Relaxed structures from a DFT study of interstitial C at the coincidence interface of NiAl(110) with Ta-terminated WC-type TaN(0001)

They can include metastable forms and reference structures, such as a clean host or a free molecule. Learned potentials proposed many of the starting structures, and made any amorphous part.

A periodic cell (Al78CN60Ni78Ta80), relaxed in r2SCAN with the first 66 atoms held:
297
Lattice="-8.5906 8.0993 0 -5.7271 -12.149 0 -0.0582 0.4346 23.472" pbc="T T T"
Ni -6.718 -8.091 0.208
Ni -8.602 -3.862 0.227
Ni -9.191 -7.837 0.317
Ni -6.102 -4.305 0.259
Ni -3.56 -4.176 0.258
Ni -12.082 -3.805 0.308
Ni -11.728 -0.152 0.332
Ni -0.564 -0.095 0.284
Ni -8.913 0.208 0.302
Ni -9.167 4.173 0.252
Ni -5.968 4.305 0.345
Al -4.942 -9.923 0.364
Al -4.818 -6.424 0.356
Al -10.448 -5.653 0.384
Al -2.179 -2.166 0.442
Al -10.343 -2.115 0.378
Al -7.555 -1.764 0.414
Al -1.997 1.885 0.4
Al -10.459 2.085 0.374
Al -7.443 2.376 0.408
Al -7.668 6.096 0.378
Al -4.993 -2.033 0.492
Ni -3.462 -0.178 0.512
Ni -6.156 0.343 0.475
Al -4.598 2.141 0.517
Al -7.687 -6.005 0.758
N -4.347 -6.405 20.047
N -5.057 -9.253 20.054
N -7.192 -7.238 20.104
N -9.377 -5.212 20.108
N -6.496 -4.389 20.088
N -3.619 -3.574 20.053
N -11.529 -3.186 20.069
N -8.662 -2.391 20.101
N -5.774 -1.571 20.094
N -2.891 -0.736 20.09
N -10.801 -0.348 20.075
N -7.946 0.446 20.101
N -5.075 1.257 20.11
N -2.199 2.089 20.079
N -10.095 2.502 20.054
N -7.24 3.281 20.074
N -4.354 4.089 20.077
N -9.35 5.323 20.077
N -6.504 6.116 20.08
N -8.64 8.171 20.066
Ta -6.258 -10.439 21.516
Ta -8.389 -8.433 21.543
Ta -5.473 -7.631 21.539
Ta -10.57 -6.49 21.504
Ta -4.807 -4.744 21.475
Ta -12.706 -4.4 21.525
Ta -6.971 -2.798 21.55
Ta -4.045 -1.955 21.532
Ta -12.017 -1.556 21.528
Ta -1.183 -1.141 21.531
Ta -9.159 -0.771 21.541
Ta -11.3 1.288 21.519
Ta -8.502 2.066 21.524
Ta -5.632 2.887 21.543
Ta -10.563 4.123 21.522
Ta -7.689 4.861 21.549
Ta -7.681 -5.612 21.599
Ta -9.924 -3.611 21.555
Ta -6.274 0.002 21.598
Ta -3.388 0.92 21.597
Ni -3.387 -6.108 2.345
Ni -11.94 -1.973 2.337
Ni -6.313 -10.117 2.407
Al -4.833 -8.121 2.389
Ni -11.897 -5.949 2.373
Al -4.821 -4.06 2.408
Al -13.417 -3.995 2.356
Al -1.976 -4.047 2.37
Al -10.466 -3.928 2.395
Ni -8.978 -1.935 2.424
Al -1.964 -0.018 2.431
Al -10.443 0.05 2.369
Al -7.616 0.123 2.449
Ni -9.023 2.117 2.375
Al -7.614 4.173 2.375
Ni -9.128 6.107 2.377
Al -7.718 -8.083 2.466
Ni -6.179 -6.079 2.535
Al -7.607 -3.977 2.465
Ni -3.47 -2.019 2.508
Ni -6.244 -1.944 2.533
Al -4.821 0.057 2.519
Ni -3.355 2.033 2.53
Ni -6.165 2.134 2.494
Al -4.771 4.138 2.454
Ni -9.156 -6.001 2.567
Al -4.801 -10.074 4.388
Ni -6.246 -8.048 4.45
Ni -11.957 -3.962 4.382
Ni -3.384 -3.98 4.42
Al -10.504 -1.971 4.404
Al -1.932 -1.987 4.438
Ni -11.924 0.037 4.372
Ni -0.502 0.031 4.422
Al -10.514 2.081 4.391
Ni -9.077 4.11 4.368
Al -7.644 6.13 4.403
Al -7.668 -10.086 4.483
Ni -9.128 -8.042 4.512
Al -10.566 -6.015 4.512
Al -7.68 -6.037 4.508
Al -4.767 -6.044 4.458
Ni -9.097 -4.012 4.46
Ni -6.243 -4.039 4.472
Al -7.672 -1.982 4.512
Al -4.843 -1.979 4.524
Ni -3.385 0.024 4.512
Ni -9.074 0.058 4.454
Ni -6.255 0.057 4.543
Al -7.661 2.089 4.474
Al -4.803 2.068 4.533
Ni -6.221 4.087 4.45
Ni -6.213 -10.061 6.433
Al -4.772 -8.046 6.406
Ni -3.357 -5.99 6.437
Al -13.386 -4.006 6.413
Al -4.84 -3.99 6.442
Ni -11.945 -1.987 6.41
Al -10.532 0.051 6.426
Al -10.511 4.104 6.409
Ni -9.06 6.113 6.44
Al -7.67 -8.053 6.495
Ni -11.988 -6.031 6.514
Ni -6.233 -6.046 6.501
Al -10.55 -4.026 6.469
Al -7.711 -4.016 6.503
Ni -9.137 -1.987 6.499
Ni -3.36 -1.972 6.467
Al -7.704 0.037 6.541
Al -1.929 0.05 6.456
Ni -9.121 2.077 6.473
Ni -3.371 2.07 6.522
Al -7.645 4.076 6.452
Al -4.833 4.074 6.549
Ni -9.134 -6.058 6.554
Ni -6.285 -1.974 6.558
Al -4.813 0.041 6.553
Ni -6.249 2.03 6.557
Ni -3.419 -3.947 8.344
Ni -6.149 -8.026 8.431
Al -13.37 -1.999 8.429
Ni -11.949 -0.015 8.389
Ni -0.503 0.077 8.409
Ni -9.069 4.055 8.397
Al -7.632 -10.041 8.501
Al -4.786 -5.985 8.494
Ni -12.036 -4.077 8.459
Ni -9.173 -4.048 8.541
Ni -6.263 -3.983 8.464
Al -10.573 -2.065 8.512
Al -1.867 -1.959 8.456
Al -4.805 -1.909 8.523
Ni -9.22 0 8.537
Ni -3.287 0.05 8.526
Al -10.607 2.039 8.493
Al -7.743 2.006 8.542
Al -7.696 6.053 8.537
Ni -9.068 -8.059 8.554
Al -10.588 -6.113 8.572
Al -7.662 -6.007 8.553
Al -7.738 -1.986 8.578
Ni -6.287 0.055 8.608
Al -4.759 2.046 8.58
Ni -6.292 3.988 8.612
Al -10.559 4.065 10.207
Ni -6.152 -9.88 10.422
Al -4.646 -8.028 10.414
Al -7.458 -7.875 10.511
Al -10.761 -4.293 10.528
Al -13.622 -4.085 10.458
Al -5.089 -3.667 10.462
Ni -12.027 -2.279 10.49
Ni -3.128 -1.958 10.497
Al -10.655 -0.157 10.548
Al -1.901 0.15 10.534
Ni -6.133 -5.866 10.576
Al -7.777 -4.008 10.559
Al -4.683 -0.062 10.57
Al -7.865 0.232 10.584
Ni -6.066 1.907 10.614
Ni -3.214 2.201 10.649
Al -7.765 3.71 10.595
Al -4.757 4.108 10.578
Ni -9.061 -6.035 10.693
Ni -3.601 -5.835 10.71
Ni -9.213 -2.111 10.66
Ni -6.455 -1.714 10.664
Ni -9.055 5.851 10.691
Ni -6.496 5.927 10.693
Ni -9.654 1.978 10.782
C -3.476 -3.649 11.568
Ta -6.275 -10.517 12.813
Ta -11.979 -1.506 12.842
Ta -8.489 -8.448 12.905
Ta -5.585 -7.612 12.875
Ta -10.544 -6.403 12.892
Ta -7.661 -5.662 12.878
Ta -4.798 -4.823 12.921
Ta -12.625 -4.38 12.89
Ta -9.768 -3.555 12.894
Ta -6.965 -2.774 12.904
Ta -4.151 -1.997 12.873
Ta -1.215 -1.158 12.89
Ta -9.109 -0.719 12.9
Ta -6.275 0.074 12.899
Ta -3.41 0.86 12.895
Ta -11.228 1.26 12.909
Ta -8.308 2.086 12.892
Ta -5.556 2.908 12.912
Ta -10.483 4.095 12.882
Ta -7.645 4.979 12.944
N -5.069 -9.263 14.315
N -9.334 -5.2 14.343
N -11.473 -3.158 14.335
N -2.923 -0.766 14.337
N -2.211 2.075 14.333
N -8.627 8.156 14.329
N -7.224 -7.241 14.353
N -4.335 -6.428 14.352
N -6.488 -4.407 14.354
N -3.622 -3.584 14.356
N -8.629 -2.357 14.359
N -5.784 -1.564 14.357
N -10.777 -0.339 14.352
N -7.902 0.467 14.373
N -5.058 1.276 14.358
N -10.042 2.478 14.352
N -7.19 3.316 14.383
N -4.354 4.127 14.371
N -9.337 5.336 14.362
N -6.465 6.149 14.368
Ta -6.252 -10.47 15.745
Ta -8.401 -8.449 15.775
Ta -5.54 -7.642 15.759
Ta -10.542 -6.411 15.782
Ta -7.682 -5.611 15.777
Ta -4.82 -4.804 15.776
Ta -12.689 -4.383 15.764
Ta -9.825 -3.579 15.773
Ta -6.964 -2.778 15.781
Ta -4.103 -1.966 15.773
Ta -11.979 -1.557 15.753
Ta -1.242 -1.153 15.765
Ta -9.111 -0.747 15.78
Ta -6.249 0.058 15.785
Ta -3.39 0.865 15.775
Ta -11.261 1.277 15.77
Ta -8.394 2.089 15.782
Ta -5.534 2.897 15.787
Ta -10.539 4.11 15.769
Ta -7.68 4.926 15.789
N -5.062 -9.256 17.197
N -7.21 -7.231 17.218
N -4.346 -6.425 17.206
N -9.35 -5.205 17.223
N -6.498 -4.4 17.221
N -3.626 -3.58 17.209
N -11.501 -3.178 17.208
N -8.639 -2.372 17.223
N -5.775 -1.562 17.225
N -2.911 -0.748 17.218
N -10.787 -0.348 17.21
N -7.921 0.459 17.226
N -5.058 1.269 17.23
N -2.196 2.081 17.211
N -10.07 2.49 17.211
N -7.206 3.295 17.227
N -4.344 4.104 17.224
N -9.354 5.329 17.215
N -6.489 6.138 17.218
N -8.638 8.163 17.201
Ta -6.255 -10.465 18.642
Ta -5.541 -7.63 18.647
Ta -4.826 -4.795 18.64
Ta -12.7 -4.397 18.648
Ta -11.985 -1.56 18.645
Ta -11.27 1.277 18.645
Ta -10.55 4.117 18.644
Ta -8.404 -8.446 18.662
Ta -10.552 -6.426 18.659
Ta -7.69 -5.613 18.681
Ta -9.839 -3.591 18.665
Ta -6.977 -2.777 18.669
Ta -4.105 -1.956 18.659
Ta -1.242 -1.148 18.654
Ta -9.123 -0.758 18.665
Ta -6.256 0.052 18.68
Ta -3.392 0.87 18.674
Ta -8.408 2.076 18.659
Ta -5.543 2.881 18.67
Ta -7.69 4.917 18.66

A periodic cell (Al78CN60Ni78Ta80), relaxed in r2SCAN with the first 66 atoms held:
297
Lattice="-8.5906 8.0993 0 -5.7271 -12.149 0 -0.0582 0.4346 23.472" pbc="T T T"
Ni -6.718 -8.091 0.208
Ni -8.602 -3.862 0.227
Ni -9.191 -7.837 0.317
Ni -6.102 -4.305 0.259
Ni -3.56 -4.176 0.258
Ni -12.082 -3.805 0.308
Ni -11.728 -0.152 0.332
Ni -0.564 -0.095 0.284
Ni -8.913 0.208 0.302
Ni -9.167 4.173 0.252
Ni -5.968 4.305 0.345
Al -4.942 -9.923 0.364
Al -4.818 -6.424 0.356
Al -10.448 -5.653 0.384
Al -2.179 -2.166 0.442
Al -10.343 -2.115 0.378
Al -7.555 -1.764 0.414
Al -1.997 1.885 0.4
Al -10.459 2.085 0.374
Al -7.443 2.376 0.408
Al -7.668 6.096 0.378
Al -4.993 -2.033 0.492
Ni -3.462 -0.178 0.512
Ni -6.156 0.343 0.475
Al -4.598 2.141 0.517
Al -7.687 -6.005 0.758
N -4.347 -6.405 20.047
N -5.057 -9.253 20.054
N -7.192 -7.238 20.104
N -9.377 -5.212 20.108
N -6.496 -4.389 20.088
N -3.619 -3.574 20.053
N -11.529 -3.186 20.069
N -8.662 -2.391 20.101
N -5.774 -1.571 20.094
N -2.891 -0.736 20.09
N -10.801 -0.348 20.075
N -7.946 0.446 20.101
N -5.075 1.257 20.11
N -2.199 2.089 20.079
N -10.095 2.502 20.054
N -7.24 3.281 20.074
N -4.354 4.089 20.077
N -9.35 5.323 20.077
N -6.504 6.116 20.08
N -8.64 8.171 20.066
Ta -6.258 -10.439 21.516
Ta -8.389 -8.433 21.543
Ta -5.473 -7.631 21.539
Ta -10.57 -6.49 21.504
Ta -4.807 -4.744 21.475
Ta -12.706 -4.4 21.525
Ta -6.971 -2.798 21.55
Ta -4.045 -1.955 21.532
Ta -12.017 -1.556 21.528
Ta -1.183 -1.141 21.531
Ta -9.159 -0.771 21.541
Ta -11.3 1.288 21.519
Ta -8.502 2.066 21.524
Ta -5.632 2.887 21.543
Ta -10.563 4.123 21.522
Ta -7.689 4.861 21.549
Ta -7.681 -5.612 21.599
Ta -9.924 -3.611 21.555
Ta -6.274 0.002 21.598
Ta -3.388 0.92 21.597
Ni -3.361 -6.092 2.346
Ni -11.917 -1.966 2.335
Ni -6.294 -10.093 2.401
Al -4.796 -8.105 2.391
Ni -11.872 -5.92 2.373
Al -13.402 -3.978 2.351
Al -4.777 -4.034 2.408
Al -1.949 -4.03 2.374
Al -10.42 -3.91 2.388
Al -7.543 -3.944 2.449
Ni -8.938 -1.913 2.419
Al -1.944 0.006 2.423
Al -10.417 0.065 2.369
Al -7.582 0.152 2.45
Ni -9.004 2.134 2.378
Al -7.588 4.193 2.377
Ni -9.116 6.125 2.378
Al -7.675 -8.047 2.477
Ni -6.136 -6.052 2.531
Ni -3.435 -1.988 2.506
Ni -6.188 -1.897 2.534
Al -4.775 0.098 2.518
Ni -3.315 2.084 2.518
Ni -6.127 2.165 2.494
Al -4.734 4.176 2.452
Ni -9.106 -5.967 2.579
Ni -9.006 -3.955 4.44
Ni -11.918 -3.928 4.357
Ni -3.328 -3.942 4.421
Al -13.362 -1.939 4.375
Al -10.448 -1.933 4.384
Ni -11.885 0.061 4.381
Ni -0.482 0.07 4.409
Al -10.469 2.11 4.4
Ni -9.044 4.147 4.373
Ni -6.162 4.144 4.447
Al -7.611 6.169 4.393
Al -7.622 -10.032 4.483
Ni -9.058 -7.979 4.521
Ni -6.189 -8.003 4.455
Al -10.502 -5.96 4.503
Al -7.602 -5.98 4.514
Al -4.706 -6.003 4.466
Ni -6.151 -3.988 4.473
Al -7.579 -1.926 4.492
Al -4.761 -1.928 4.535
Al -1.892 -1.949 4.453
Ni -9.014 0.095 4.451
Ni -6.168 0.125 4.532
Ni -3.32 0.078 4.513
Al -7.604 2.139 4.468
Al -4.733 2.131 4.533
Ni -6.172 -9.987 6.43
Al -4.713 -7.986 6.428
Al -10.46 -3.952 6.412
Al -13.354 -3.939 6.378
Ni -11.902 -1.94 6.36
Ni -9.01 -1.929 6.431
Al -10.459 0.102 6.418
Al -7.569 4.143 6.435
Al -10.446 4.157 6.429
Ni -8.996 6.169 6.448
Al -7.594 -7.97 6.519
Ni -6.141 -5.978 6.517
Ni -3.288 -5.963 6.469
Ni -11.922 -5.949 6.475
Al -7.563 -3.943 6.491
Al -4.742 -3.93 6.475
Ni -3.28 -1.915 6.515
Al -7.6 0.109 6.519
Al -1.856 0.117 6.483
Ni -9.039 2.131 6.468
Ni -3.277 2.154 6.535
Al -4.745 4.156 6.541
Ni -9.036 -5.964 6.552
Ni -6.159 -1.892 6.558
Al -4.71 0.117 6.566
Ni -6.157 2.109 6.554
Ni -11.956 -3.917 8.336
Ni -9.01 -3.937 8.43
Ni -3.319 -3.879 8.413
Al -13.345 -1.857 8.388
Al -10.409 -1.935 8.368
Ni -11.852 0.082 8.432
Ni -8.942 4.151 8.388
Al -7.53 -9.932 8.547
Ni -6.096 -7.891 8.5
Al -10.52 -6.024 8.539
Al -4.685 -5.903 8.505
Al -7.598 -1.909 8.541
Al -1.777 -1.851 8.492
Ni -9.071 0.094 8.494
Ni -0.384 0.154 8.451
Al -10.485 2.143 8.473
Al -7.637 2.078 8.549
Al -7.568 6.172 8.538
Ni -8.997 -7.957 8.587
Al -7.575 -5.905 8.571
Ni -6.121 -3.879 8.585
Al -4.678 -1.842 8.56
Ni -6.177 0.112 8.6
Ni -3.171 0.158 8.574
Al -4.666 2.114 8.587
Ni -6.191 4.061 8.565
Al -10.52 -4.045 10.249
Ni -11.844 -1.903 10.181
Al -10.395 4.283 10.216
Ni -6.042 -9.673 10.541
Al -4.494 -7.848 10.502
Al -13.353 -3.802 10.451
Al -10.485 0.021 10.519
Al -7.44 -7.69 10.567
Ni -5.91 -5.778 10.603
Ni -3.359 -5.666 10.577
Al -7.671 -4.015 10.557
Al -4.641 -3.579 10.574
Ni -8.995 -1.965 10.569
Ni -6.316 -1.763 10.641
Al -4.611 -0.052 10.579
Al -7.771 0.251 10.583
Al -1.697 0.314 10.572
Ni -5.986 1.91 10.615
Al -7.604 3.8 10.571
Al -4.705 4.105 10.587
Ni -9.26 -5.944 10.739
Ni -2.841 -1.746 10.736
Ni -9.512 2.174 10.72
Ni -3.133 2.247 10.665
Ni -6.321 5.963 10.709
Ni -8.843 6.096 10.684
C -11.671 -3.206 11.594
Ta -9.878 -3.581 12.843
Ta -12.057 -1.542 12.833
Ta -10.593 4.103 12.837
Ta -6.349 -10.506 12.882
Ta -8.515 -8.458 12.913
Ta -5.673 -7.646 12.89
Ta -10.578 -6.435 12.932
Ta -7.71 -5.664 12.873
Ta -4.872 -4.868 12.915
Ta -7.01 -2.772 12.888
Ta -4.208 -1.994 12.878
Ta -1.284 -1.195 12.908
Ta -9.129 -0.723 12.894
Ta -6.287 0.062 12.899
Ta -3.443 0.848 12.896
Ta -11.277 1.289 12.857
Ta -8.346 2.093 12.878
Ta -5.584 2.905 12.916
Ta -12.738 -4.431 12.964
Ta -7.697 4.958 12.958
N -5.115 -9.275 14.338
N -4.38 -6.442 14.34
N -6.53 -4.412 14.342
N -3.675 -3.596 14.324
N -11.534 -3.179 14.347
N -8.675 -2.369 14.337
N -2.956 -0.771 14.345
N -10.82 -0.351 14.328
N -10.079 2.476 14.317
N -7.262 -7.243 14.366
N -9.38 -5.213 14.351
N -5.819 -1.573 14.354
N -7.936 0.458 14.361
N -5.087 1.269 14.362
N -2.252 2.069 14.358
N -7.227 3.306 14.386
N -4.383 4.111 14.389
N -9.387 5.319 14.357
N -6.504 6.12 14.406
N -8.686 8.142 14.37
Ta -11.29 1.265 15.749
Ta -10.576 4.099 15.746
Ta -6.285 -10.478 15.769
Ta -8.432 -8.453 15.788
Ta -5.568 -7.647 15.764
Ta -10.572 -6.419 15.796
Ta -7.717 -5.612 15.776
Ta -4.851 -4.81 15.764
Ta -12.726 -4.398 15.795
Ta -9.858 -3.585 15.766
Ta -7.001 -2.785 15.773
Ta -4.137 -1.976 15.768
Ta -12.011 -1.563 15.756
Ta -1.277 -1.164 15.78
Ta -9.146 -0.757 15.766
Ta -6.281 0.051 15.783
Ta -3.421 0.859 15.782
Ta -8.426 2.078 15.773
Ta -5.564 2.887 15.794
Ta -7.713 4.913 15.797
N -5.081 -9.259 17.205
N -7.231 -7.232 17.222
N -4.365 -6.428 17.199
N -9.371 -5.207 17.226
N -6.52 -4.403 17.217
N -3.647 -3.588 17.2
N -11.52 -3.181 17.214
N -8.662 -2.377 17.218
N -5.799 -1.568 17.221
N -2.936 -0.754 17.22
N -10.808 -0.351 17.204
N -7.944 0.453 17.221
N -5.081 1.262 17.232
N -2.22 2.076 17.222
N -10.093 2.484 17.198
N -7.229 3.286 17.228
N -4.366 4.097 17.232
N -9.381 5.316 17.215
N -6.512 6.127 17.232
N -8.663 8.156 17.218
Ta -6.267 -10.467 18.65
Ta -5.551 -7.631 18.648
Ta -4.838 -4.798 18.636
Ta -11.995 -1.561 18.645
Ta -11.281 1.274 18.638
Ta -10.563 4.111 18.639
Ta -8.415 -8.448 18.667
Ta -10.563 -6.429 18.664
Ta -7.7 -5.614 18.681
Ta -12.711 -4.4 18.657
Ta -9.849 -3.592 18.664
Ta -6.989 -2.78 18.666
Ta -4.118 -1.961 18.657
Ta -1.255 -1.153 18.659
Ta -9.134 -0.76 18.66
Ta -6.269 0.048 18.679
Ta -3.405 0.866 18.677
Ta -8.421 2.072 18.656
Ta -5.555 2.877 18.673
Ta -7.702 4.912 18.664

A periodic cell (Al78CN60Ni78Ta80), relaxed in r2SCAN with the first 66 atoms held:
297
Lattice="-8.5906 8.0993 0 -5.7271 -12.149 0 -0.0582 0.4346 23.472" pbc="T T T"
Ni -6.718 -8.091 0.208
Ni -8.602 -3.862 0.227
Ni -9.191 -7.837 0.317
Ni -6.102 -4.305 0.259
Ni -3.56 -4.176 0.258
Ni -12.082 -3.805 0.308
Ni -11.728 -0.152 0.332
Ni -0.564 -0.095 0.284
Ni -8.913 0.208 0.302
Ni -9.167 4.173 0.252
Ni -5.968 4.305 0.345
Al -4.942 -9.923 0.364
Al -4.818 -6.424 0.356
Al -10.448 -5.653 0.384
Al -2.179 -2.166 0.442
Al -10.343 -2.115 0.378
Al -7.555 -1.764 0.414
Al -1.997 1.885 0.4
Al -10.459 2.085 0.374
Al -7.443 2.376 0.408
Al -7.668 6.096 0.378
Al -4.993 -2.033 0.492
Ni -3.462 -0.178 0.512
Ni -6.156 0.343 0.475
Al -4.598 2.141 0.517
Al -7.687 -6.005 0.758
N -4.347 -6.405 20.047
N -5.057 -9.253 20.054
N -7.192 -7.238 20.104
N -9.377 -5.212 20.108
N -6.496 -4.389 20.088
N -3.619 -3.574 20.053
N -11.529 -3.186 20.069
N -8.662 -2.391 20.101
N -5.774 -1.571 20.094
N -2.891 -0.736 20.09
N -10.801 -0.348 20.075
N -7.946 0.446 20.101
N -5.075 1.257 20.11
N -2.199 2.089 20.079
N -10.095 2.502 20.054
N -7.24 3.281 20.074
N -4.354 4.089 20.077
N -9.35 5.323 20.077
N -6.504 6.116 20.08
N -8.64 8.171 20.066
Ta -6.258 -10.439 21.516
Ta -8.389 -8.433 21.543
Ta -5.473 -7.631 21.539
Ta -10.57 -6.49 21.504
Ta -4.807 -4.744 21.475
Ta -12.706 -4.4 21.525
Ta -6.971 -2.798 21.55
Ta -4.045 -1.955 21.532
Ta -12.017 -1.556 21.528
Ta -1.183 -1.141 21.531
Ta -9.159 -0.771 21.541
Ta -11.3 1.288 21.519
Ta -8.502 2.066 21.524
Ta -5.632 2.887 21.543
Ta -10.563 4.123 21.522
Ta -7.689 4.861 21.549
Ta -7.681 -5.612 21.599
Ta -9.924 -3.611 21.555
Ta -6.274 0.002 21.598
Ta -3.388 0.92 21.597
Ni -3.377 -6.099 2.349
Ni -11.924 -1.968 2.341
Ni -6.301 -10.108 2.401
Al -4.813 -8.113 2.395
Ni -11.882 -5.935 2.377
Al -13.404 -3.986 2.355
Al -4.806 -4.049 2.41
Al -1.962 -4.038 2.371
Al -10.442 -3.92 2.402
Ni -8.963 -1.924 2.429
Al -1.955 -0.008 2.422
Al -10.431 0.058 2.375
Ni -9.013 2.126 2.374
Al -7.602 4.183 2.374
Ni -9.118 6.119 2.378
Al -7.698 -8.066 2.473
Ni -6.164 -6.069 2.541
Al -7.585 -3.964 2.469
Ni -3.457 -2.005 2.503
Ni -6.225 -1.929 2.54
Al -7.604 0.133 2.451
Al -4.806 0.073 2.513
Ni -6.15 2.146 2.49
Ni -3.338 2.056 2.52
Al -4.754 4.156 2.452
Ni -9.131 -5.985 2.581
Ni -11.937 -3.95 4.38
Ni -3.355 -3.963 4.412
Al -13.376 -1.957 4.382
Al -10.477 -1.955 4.412
Al -1.916 -1.971 4.439
Ni -11.903 0.049 4.391
Ni -0.49 0.047 4.407
Al -10.488 2.093 4.394
Ni -9.058 4.132 4.371
Ni -6.193 4.107 4.442
Al -7.625 6.148 4.402
Al -7.65 -10.06 4.471
Ni -9.102 -8.013 4.519
Ni -6.219 -8.027 4.459
Al -10.539 -5.988 4.52
Al -7.647 -6.009 4.522
Al -4.739 -6.025 4.465
Ni -9.058 -3.989 4.481
Ni -6.208 -4.014 4.488
Al -7.637 -1.96 4.52
Al -4.804 -1.959 4.526
Ni -3.362 0.049 4.496
Ni -9.045 0.075 4.463
Ni -6.221 0.086 4.536
Al -7.635 2.111 4.469
Al -4.776 2.096 4.524
Ni -6.211 -10.016 6.413
Al -4.746 -8.015 6.433
Ni -3.313 -5.987 6.443
Al -13.377 -3.968 6.399
Ni -11.936 -1.961 6.394
Al -10.495 0.062 6.445
Al -1.907 0.082 6.44
Al -10.474 4.125 6.412
Al -7.604 4.11 6.438
Ni -9.037 6.143 6.436
Al -7.643 -8.001 6.505
Ni -11.959 -5.98 6.515
Ni -6.19 -6.004 6.515
Al -10.518 -3.987 6.48
Al -7.64 -3.979 6.541
Al -4.779 -3.967 6.454
Ni -9.083 -1.973 6.506
Ni -3.323 -1.952 6.489
Al -7.653 0.061 6.546
Al -4.763 0.075 6.545
Ni -9.073 2.096 6.469
Ni -6.206 2.065 6.548
Ni -3.337 2.119 6.507
Al -4.798 4.123 6.549
Ni -9.093 -6.005 6.568
Ni -6.209 -1.941 6.558
Al -4.827 -10.016 8.385
Ni -12.048 -3.974 8.448
Ni -3.355 -3.94 8.374
Ni -0.494 0.104 8.386
Ni -8.994 4.097 8.381
Al -7.609 -9.972 8.5
Ni -6.158 -7.931 8.475
Al -4.715 -5.96 8.485
Ni -6.118 -3.942 8.546
Al -10.541 -2.019 8.486
Al -1.837 -1.922 8.477
Ni -11.898 0.029 8.461
Ni -9.155 0.013 8.549
Ni -3.233 0.11 8.512
Al -10.524 2.074 8.465
Al -7.655 6.107 8.533
Ni -9.041 -7.982 8.574
Al -10.567 -6.029 8.575
Al -7.622 -5.925 8.57
Ni -9.12 -3.987 8.566
Al -7.626 -1.963 8.552
Al -4.71 -1.887 8.552
Ni -6.19 0.083 8.597
Al -7.684 2.024 8.552
Al -4.711 2.096 8.577
Ni -6.244 4.038 8.595
Al -10.477 4.128 10.186
Al -13.616 -4.029 10.446
Ni -12.205 -2.11 10.403
Ni -6.177 -9.742 10.47
Al -4.608 -7.922 10.46
Al -10.786 -4.092 10.486
Al -4.666 -3.638 10.55
Al -1.857 0.277 10.536
Al -7.483 -7.696 10.559
Ni -5.926 -5.837 10.592
Ni -3.418 -5.77 10.595
Al -7.575 -4.051 10.557
Ni -8.858 -2.035 10.644
Ni -6.292 -1.782 10.632
Al -10.584 -0.175 10.553
Al -4.623 -0.058 10.568
Al -7.77 0.216 10.585
Ni -6.002 1.908 10.615
Al -7.677 3.73 10.592
Al -4.741 4.148 10.585
Ni -9.241 -5.86 10.713
Ni -2.89 -1.84 10.703
Ni -9.571 1.994 10.738
Ni -3.177 2.272 10.663
Ni -8.957 5.868 10.699
Ni -6.415 6.016 10.712
C -10.563 -2.221 11.49
Ta -6.285 -10.517 12.828
Ta -10.555 4.103 12.817
Ta -8.506 -8.458 12.914
Ta -5.66 -7.635 12.889
Ta -10.557 -6.393 12.909
Ta -7.676 -5.669 12.882
Ta -4.852 -4.867 12.913
Ta -12.67 -4.407 12.903
Ta -9.729 -3.577 12.916
Ta -6.96 -2.773 12.903
Ta -4.183 -1.997 12.866
Ta -12.039 -1.48 12.886
Ta -1.243 -1.182 12.878
Ta -9.123 -0.727 12.898
Ta -6.268 0.061 12.898
Ta -3.426 0.857 12.892
Ta -11.268 1.291 12.872
Ta -8.325 2.076 12.881
Ta -5.567 2.913 12.908
Ta -7.67 4.971 12.953
N -5.1 -9.27 14.341
N -4.361 -6.438 14.349
N -3.65 -3.592 14.317
N -11.486 -3.16 14.337
N -2.932 -0.768 14.328
N -10.799 -0.351 14.341
N -2.227 2.069 14.338
N -10.06 2.475 14.314
N -9.362 5.326 14.338
N -8.647 8.149 14.334
N -7.244 -7.245 14.371
N -9.355 -5.219 14.37
N -6.505 -4.414 14.352
N -8.634 -2.36 14.366
N -5.794 -1.57 14.357
N -7.924 0.457 14.363
N -5.07 1.27 14.355
N -7.211 3.313 14.378
N -4.369 4.12 14.379
N -6.488 6.147 14.377
Ta -10.558 4.105 15.739
Ta -6.27 -10.478 15.754
Ta -8.418 -8.454 15.783
Ta -5.554 -7.645 15.767
Ta -10.557 -6.418 15.791
Ta -7.697 -5.614 15.783
Ta -4.831 -4.807 15.766
Ta -12.702 -4.387 15.769
Ta -9.839 -3.584 15.784
Ta -6.976 -2.781 15.784
Ta -4.115 -1.972 15.762
Ta -11.994 -1.561 15.766
Ta -1.257 -1.159 15.761
Ta -9.123 -0.749 15.779
Ta -6.263 0.056 15.782
Ta -3.403 0.86 15.774
Ta -11.274 1.273 15.757
Ta -8.411 2.085 15.772
Ta -5.55 2.892 15.788
Ta -7.697 4.92 15.788
N -5.072 -9.259 17.202
N -7.22 -7.232 17.223
N -4.354 -6.426 17.201
N -9.36 -5.208 17.229
N -6.506 -4.402 17.221
N -3.632 -3.585 17.198
N -11.511 -3.182 17.211
N -8.647 -2.373 17.226
N -5.783 -1.564 17.222
N -2.921 -0.752 17.213
N -10.795 -0.348 17.209
N -7.931 0.458 17.222
N -5.069 1.265 17.228
N -2.207 2.076 17.214
N -10.082 2.489 17.197
N -7.218 3.291 17.224
N -4.356 4.099 17.227
N -9.369 5.322 17.206
N -6.501 6.134 17.221
N -8.648 8.158 17.204
Ta -6.261 -10.467 18.645
Ta -5.546 -7.631 18.65
Ta -4.83 -4.796 18.637
Ta -11.99 -1.56 18.648
Ta -11.274 1.276 18.641
Ta -10.556 4.115 18.636
Ta -8.409 -8.448 18.665
Ta -10.558 -6.428 18.662
Ta -7.694 -5.614 18.684
Ta -12.706 -4.399 18.651
Ta -9.843 -3.592 18.668
Ta -6.981 -2.778 18.67
Ta -4.11 -1.959 18.656
Ta -1.248 -1.151 18.653
Ta -9.128 -0.758 18.664
Ta -6.261 0.05 18.679
Ta -3.398 0.867 18.674
Ta -8.414 2.075 18.656
Ta -5.549 2.879 18.67
Ta -7.696 4.915 18.659
